Relaxed point defects in IrTaO4 (Cmmm)

Each is one defect in a periodic cell, named by the atoms that it adds and removes. Nearby atoms may have rearranged, and its site needn't be the most stable one. Unless it was free, the lattice is the bulk crystal's, which may come from another functional.

One O vacancy (Ir12O47Ta12), relaxed in r2SCAN:
71
Lattice="6.5162 -6.5923 0 -6.5162 -6.5923 0 0 0 -9.4597" pbc="T T T"
O 3.261 -7.848 -9.457
O 3.261 -5.336 -9.457
O -0.002 -8.64 -9.439
O -3.288 -7.85 -9.428
O -3.288 -5.334 -9.428
O -0.002 -4.544 -9.439
Ir -6.47 -6.592 -9.315
Ta 0.007 -9.97 -7.883
O -1.967 -9.911 -7.883
O 1.973 -9.914 -7.883
Ta -3.23 -6.592 -7.883
O -1.323 -6.592 -7.883
O 1.269 -6.592 -7.883
Ta 3.216 -6.592 -7.883
O 5.209 -6.592 -7.883
O -1.967 -3.274 -7.883
O 1.973 -3.271 -7.883
Ta 0.007 -3.215 -7.883
Ir -6.47 -6.592 -6.451
O -0.003 -11.154 -6.279
Ir -3.257 -9.888 -6.307
O -0.002 -8.64 -6.328
O -3.288 -7.85 -6.338
O 3.261 -7.848 -6.31
Ir -0.009 -6.592 -6.3
O -3.288 -5.334 -6.338
O 3.261 -5.336 -6.31
O -0.002 -4.544 -6.328
Ir -3.257 -3.297 -6.307
O -0.003 -2.031 -6.279
O -5.228 -6.592 -4.789
O -1.972 -9.88 -4.729
Ta 0 -9.87 -4.734
O 1.971 -9.884 -4.732
Ta -3.283 -6.592 -4.724
O -1.305 -6.592 -4.738
O 1.288 -6.592 -4.736
Ta 3.298 -6.592 -4.729
O 5.249 -6.592 -4.712
O -1.972 -3.305 -4.729
Ta 0 -3.315 -4.734
O 1.971 -3.301 -4.732
O 0.007 -11.136 -3.153
Ir 3.255 -9.887 -3.153
O -0.001 -8.63 -3.153
O -3.276 -7.847 -3.153
O 3.258 -7.85 -3.153
Ir -6.492 -6.592 -3.153
Ir 0 -6.592 -3.153
O -3.276 -5.337 -3.153
O 3.258 -5.335 -3.153
O -0.001 -4.555 -3.153
Ir 3.255 -3.298 -3.153
O 0.007 -2.049 -3.153
O -1.972 -9.88 -1.578
Ta 0 -9.87 -1.572
O 1.971 -9.884 -1.574
Ta -3.283 -6.592 -1.583
O -1.305 -6.592 -1.569
O 1.288 -6.592 -1.57
Ta 3.298 -6.592 -1.578
O 5.249 -6.592 -1.595
O -1.972 -3.305 -1.578
Ta 0 -3.315 -1.572
O 1.971 -3.301 -1.574
O -5.228 -6.592 -1.518
O -0.003 -11.154 -0.027
Ir -3.257 -9.888 0.001
Ir -0.009 -6.592 -0.006
Ir -3.257 -3.297 0.001
O -0.003 -2.031 -0.027
